Relaxed surfaces of SnSi3Ge4 (P-43m)

Miller indices refer to the conventional cell with roughly a = 5.7 Å. A slab's termination, or an adsorbate's site, needn't be the most stable one. Unless it was free, the lattice is the bulk crystal's, which may come from another functional.

A (100) slab (12 Ge, 9 Si and 3 Sn atoms), relaxed in r2SCAN with the first 12 atoms held:
24
Lattice="5.6866 0 0 0 5.6866 0 0 0 29.8534" pbc="T T F"
Sn 0 0 11.34
Si 2.843 2.843 11.34
Ge 1.486 1.486 12.827
Ge 4.2 4.2 12.827
Si 2.843 0 14.184
Si 0 2.843 14.184
Ge 4.2 1.486 15.541
Ge 1.486 4.2 15.541
Sn 0 0 17.027
Si 2.843 2.843 17.027
Ge 1.486 1.486 18.513
Ge 4.2 4.2 18.513
Ge 3.899 3.899 6.886
Ge 2.059 2.059 7.619
Si 5.63 2.928 8.439
Si 2.928 5.63 8.439
Ge 4.242 1.505 9.837
Ge 1.505 4.242 9.837
Si 2.826 0.044 19.883
Si 0.044 2.826 19.883
Ge 4.312 1.363 21.276
Ge 1.363 4.312 21.276
Si 3.47 3.47 21.988
Sn 5.227 5.227 23.1

A (100) slab (24 Ge, 18 Si and 6 Sn atoms), relaxed in r2SCAN:
48
Lattice="5.6866 0 0 0 11.3731 0 0 0 31.3397" pbc="T T F"
Si 0.246 9.397 7.933
Si 1.705 11.247 7.853
Ge 4.579 3.544 8.151
Ge 1.425 7.354 8.311
Ge 3.744 10.057 8.632
Ge 1.031 2.023 8.701
Sn 5.611 5.568 9.642
Si 2.965 2.877 9.957
Si 2.715 8.427 10.066
Sn 5.667 11.291 10.089
Ge 1.51 4.282 11.35
Ge 4.232 7.041 11.365
Ge 4.108 1.478 11.559
Ge 1.466 9.803 11.609
Si 0.051 2.86 12.754
Si 2.851 5.664 12.798
Si 5.637 8.406 12.837
Si 2.833 11.294 12.912
Ge 4.204 4.165 14.14
Ge 1.476 1.475 14.179
Ge 1.492 7.111 14.196
Ge 4.19 9.786 14.219
Si 2.877 2.794 15.637
Sn 5.682 5.624 15.68
Si 2.81 8.481 15.703
Sn 0.004 11.311 15.659
Ge 4.194 1.424 17.144
Ge 1.497 4.099 17.121
Ge 4.211 7.162 17.161
Ge 1.483 9.852 17.2
Si 2.854 5.607 18.427
Si 0.049 2.72 18.503
Si 2.836 11.351 18.542
Si 5.636 8.546 18.586
Ge 4.221 4.116 19.731
Ge 1.578 7.165 19.78
Ge 1.454 1.354 19.975
Ge 4.177 9.969 19.99
Si 2.972 2.74 21.273
Sn 0.02 5.604 21.251
Si 2.721 8.564 21.383
Sn 0.076 11.254 21.698
Ge 4.656 7.71 22.639
Ge 1.943 4.371 22.708
Ge 4.262 1.667 23.029
Ge 1.107 9.23 23.189
Si 5.44 3.71 23.407
Si 3.982 5.56 23.487

A (210) slab (20 Ge, 15 Si and 5 Sn atoms), relaxed in r2SCAN with the first 14 atoms held:
40
Lattice="5.6866 0 0 0 12.7156 0 0 0 26.8799" pbc="T T F"
Si 2.843 0 11.504
Si 0 6.358 11.504
Ge 4.2 8.178 12.111
Ge 1.486 1.878 12.226
Si 2.843 3.815 12.775
Sn 0 10.172 12.775
Ge 1.486 5.751 13.324
Ge 4.2 12.167 13.44
Si 0 1.272 14.047
Si 2.843 7.629 14.047
Ge 4.2 3.092 14.654
Ge 1.486 9.508 14.769
Sn 0 5.086 15.318
Si 2.843 11.444 15.318
Ge 1.821 11.728 7.189
Ge 1.632 3.373 7.787
Si 2.496 1.115 8.213
Sn 4.61 7.36 8.197
Ge 3.809 9.961 8.227
Si 0.052 11.387 8.899
Si 2.912 5.27 8.977
Ge 4.354 0.558 9.614
Ge 1.288 7.005 9.581
Sn 0.21 2.643 10.042
Si 2.782 8.859 10.224
Ge 1.482 10.842 10.777
Ge 4.218 4.552 10.896
Ge 1.418 0.589 15.943
Ge 4.209 7.129 15.933
Si 2.989 2.404 16.629
Si 5.624 8.984 16.593
Ge 1.802 4.418 17.31
Ge 3.979 10.688 17.293
Si 2.985 6.482 17.893
Sn 0.119 12.468 18.152
Si 5.434 4.24 18.442
Si 1.763 10.165 18.376
Ge 1.031 7.872 18.556
Ge 4.218 2.131 18.792
Ge 4.795 6.292 19.582

A (311) slab (24 Ge, 18 Si and 6 Sn atoms), relaxed in r2SCAN with the first 20 atoms held:
48
Lattice="8.042 0 0 4.021 13.3362 0 0 0 24.4894" pbc="T T F"
Ge 6.123 7.853 10.491
Ge 9.961 7.853 10.491
Ge 8.042 1.157 10.647
Ge 4.021 1.323 10.569
Si 2.011 1.819 11.836
Si 6.032 1.819 11.836
Sn 4.021 8.487 11.836
Si 8.042 8.487 11.836
Ge 2.102 4.216 12.206
Ge 5.94 4.216 12.206
Ge 4.021 11.022 12.284
Ge 8.042 10.856 12.362
Si 4.021 4.85 13.55
Sn 8.042 4.85 13.55
Si 6.032 11.518 13.55
Si 10.053 11.518 13.55
Ge 1.919 0.579 13.92
Ge 6.123 0.579 13.92
Ge 8.042 7.385 13.998
Ge 4.021 7.219 14.076
Ge 4.177 7.489 7.191
Ge 8.328 7.705 8.015
Sn 7.391 2.533 8.231
Si 6.083 8.733 8.288
Si 10.446 8.866 8.332
Ge 10.409 11.414 8.282
Ge 8.12 5.175 8.825
Ge 4.046 5.32 8.76
Si 4.913 3.09 9.019
Ge 6.036 10.99 9.2
Sn 8.341 12.031 9.907
Si 6.103 5.444 10.139
Si 3.975 12.001 10.066
Si 2.058 5.477 10.159
Si 8.043 0.941 15.313
Si 6.019 7.984 15.282
Si 10.046 8.079 15.277
Sn 4.029 0.804 15.431
Ge 5.93 10.452 15.732
Ge 4.012 3.497 15.771
Ge 10.215 10.51 15.756
Ge 8.144 3.411 15.858
Si 8.054 11.49 16.035
Si 6.068 4.506 16.376
Ge 2.91 6.374 16.693
Si 2.103 4.202 17.082
Sn 4.072 12.038 17.096
Ge 5.425 6.621 17.244

A (111) slab (16 Ge, 12 Si and 4 Sn atoms), relaxed in r2SCAN with the first 16 atoms held:
32
Lattice="8.042 0 0 4.021 6.9646 0 0 0 24.9875" pbc="T T F"
Ge 8.042 2.427 10.423
Ge 6.123 5.751 10.423
Ge 9.961 5.751 10.423
Ge 4.021 2.322 10.572
Sn 0 0 11.281
Si 4.021 0 11.281
Si 2.011 3.482 11.281
Si 6.032 3.482 11.281
Ge 4.021 0.106 13.706
Ge 2.102 3.43 13.706
Ge 5.94 3.43 13.706
Ge 0 0 13.856
Si 2.011 1.161 14.564
Si 6.032 1.161 14.564
Si 4.021 4.643 14.564
Sn 8.042 4.643 14.564
Ge 8.042 4.643 6.737
Ge 1.841 1.063 7.497
Ge 6.201 1.063 7.497
Ge 4.021 4.839 7.497
Sn 4.021 2.322 7.856
Si 8.042 2.479 7.984
Si 6.168 5.725 7.984
Si 9.916 5.725 7.984
Ge 2.108 1.217 16.999
Ge 5.934 1.217 16.999
Ge 4.021 4.53 16.999
Ge 8.042 4.643 17.291
Si 8.042 2.258 17.398
Si 5.976 5.836 17.398
Si 10.108 5.836 17.398
Sn 4.021 2.322 18.549

A (110) slab (12 Ge, 9 Si and 3 Sn atoms), relaxed in r2SCAN with the first 8 atoms held:
24
Lattice="5.6866 0 0 0 8.042 0 0 0 24.424" pbc="T T F"
Si 0 0 11.161
Ge 4.2 1.919 11.161
Sn 0 4.021 11.161
Ge 4.2 6.123 11.161
Ge 1.486 0 13.08
Si 2.843 2.011 13.172
Si 2.843 6.032 13.172
Ge 1.486 4.021 13.263
Ge 3.983 2.209 6.926
Ge 3.983 5.833 6.926
Sn 5.27 0 7.492
Si 5.311 4.021 7.774
Ge 1.605 4.021 9.047
Si 2.905 1.972 9.124
Si 2.905 6.07 9.124
Ge 1.499 0 9.221
Ge 4.21 2.096 15.171
Si 5.667 4.021 15.199
Ge 4.21 5.946 15.171
Sn 0.128 0 15.334
Si 2.387 2.007 16.697
Si 2.387 6.035 16.697
Ge 1.152 4.021 17.349
Ge 1.458 0 17.717

A (211) slab (20 Ge, 15 Si and 5 Sn atoms), relaxed in r2SCAN with the first 16 atoms held:
40
Lattice="8.042 0 0 0 9.8494 0 0 0 24.7269" pbc="T T F"
Si 2.011 0 10.622
Si 6.032 0 10.622
Ge 2.102 2.425 10.57
Ge 5.94 2.425 10.57
Sn 0 3.283 11.783
Si 4.021 3.283 11.783
Ge 0 5.857 11.783
Ge 4.021 5.708 11.889
Si 2.011 6.566 12.944
Si 6.032 6.566 12.944
Ge 1.919 8.991 12.891
Ge 6.123 8.991 12.891
Si 0 0 14.105
Sn 4.021 0 14.105
Ge 4.021 2.574 14.105
Ge 0 2.425 14.21
Ge 3.977 2.723 6.8
Sn 0.749 9.572 6.826
Si 3.164 0.684 7.657
Ge 0.072 2.129 7.662
Ge 1.768 5.747 7.826
Si 5.961 3.139 8.25
Si 2.047 3.337 8.311
Ge 6.162 5.483 8.784
Sn 3.826 6.536 9.282
Si 0.13 6.57 9.466
Ge 0.014 9.051 9.467
Ge 4.028 9.166 9.452
Ge 1.938 5.746 15.248
Si 2.016 3.297 15.252
Si 6.024 3.301 15.253
Ge 6.107 5.751 15.251
Si 4.022 6.753 15.865
Ge 0.001 8.802 16.356
Ge 4.022 9.012 16.717
Si 1.882 0.322 16.924
Si 6.16 0.321 16.92
Sn 0.007 6.233 17.059
Ge 1.333 2.528 17.482
Ge 6.703 2.527 17.478

A (310) slab (48 Ge, 36 Si and 12 Sn atoms), relaxed in r2SCAN:
96
Lattice="11.3731 0 0 0 17.9825 0 0 0 25.0695" pbc="T T F"
Sn 10.471 17.653 7.737
Ge 3.981 2.217 7.764
Ge 7.989 4.531 7.924
Si 3.134 6.235 7.925
Ge 4.824 9.668 7.863
Ge 9.928 10.762 7.939
Si 2.312 14.86 7.872
Si 8.745 15.664 7.887
Ge 9.591 2.227 8.011
Ge 2.165 4.097 7.981
Si 10.796 8.552 8.075
Si 8.912 6.919 8.175
Sn 0.324 12.866 8.651
Ge 1.648 7.96 8.774
Si 0.012 3.564 8.938
Ge 7.084 8.486 8.856
Ge 1.433 16.995 8.894
Si 5.735 3.647 9.039
Sn 5.245 12.045 8.982
Ge 7.395 16.984 9.271
Si 2.844 0.941 9.631
Ge 4.026 14.355 9.619
Si 3.014 9.817 9.846
Ge 9.889 14.514 9.775
Si 8.473 1.07 9.911
Ge 9.783 5.196 9.874
Ge 4.304 5.396 9.886
Si 8.605 10.065 9.889
Si 5.582 16.064 10.584
Ge 1.519 2.701 10.662
Sn 11.332 7.219 10.746
Ge 1.497 11.607 10.665
Si 11.339 16.222 10.71
Ge 7.127 2.835 10.824
Sn 5.819 7.285 10.807
Ge 7.121 11.724 10.806
Ge 4.143 17.848 11.379
Si 2.875 13.389 11.535
Si 8.511 13.557 11.538
Si 2.856 4.482 11.648
Ge 9.845 17.92 11.589
Ge 9.834 9.105 11.72
Si 8.508 4.522 11.839
Ge 4.212 9.046 11.819
Ge 1.525 15.258 12.318
Ge 7.146 15.372 12.392
Sn 5.585 1.69 12.534
Sn 11.272 1.906 12.535
Si 0.035 10.768 12.456
Si 5.721 10.811 12.614
Ge 1.459 6.207 12.677
Ge 7.211 6.321 12.752
Si 2.821 17.057 13.23
Ge 4.148 12.474 13.35
Ge 9.898 12.533 13.25
Si 8.543 17.097 13.422
Ge 4.158 3.659 13.481
Si 2.824 8.022 13.532
Si 8.562 8.19 13.535
Ge 9.829 3.731 13.691
Ge 1.44 0.762 14.245
Ge 1.434 9.855 14.264
Sn 0.132 14.294 14.263
Sn 5.646 14.36 14.323
Ge 7.206 0.895 14.408
Si 5.652 5.357 14.359
Ge 7.183 9.972 14.404
Si 11.269 5.515 14.486
Si 2.786 2.526 15.159
Si 2.918 11.514 15.181
Si 8.701 11.762 15.223
Ge 9.99 16.183 15.183
Ge 4.096 16.383 15.195
Ge 4.203 7.065 15.295
Si 8.531 2.655 15.438
Ge 9.713 7.224 15.45
Ge 1.709 4.595 15.799
Si 0.049 17.932 16.03
Si 5.698 0.032 16.131
Sn 10.931 9.534 16.088
Ge 7.119 4.584 16.176
Ge 1.398 13.093 16.213
Ge 7.335 13.619 16.296
Sn 6.011 8.713 16.419
Si 3.226 14.66 16.894
Si 5.109 13.027 16.994
Ge 3.905 1.369 17.059
Ge 4.241 10.817 17.131
Si 8.821 15.344 17.144
Ge 2.302 17.048 17.145
Ge 7.852 17.482 17.088
Si 3.059 5.915 17.183
Si 7.999 6.719 17.197
Ge 10.51 11.911 17.207
Ge 9.668 1.379 17.306
Sn 4.784 3.926 17.332
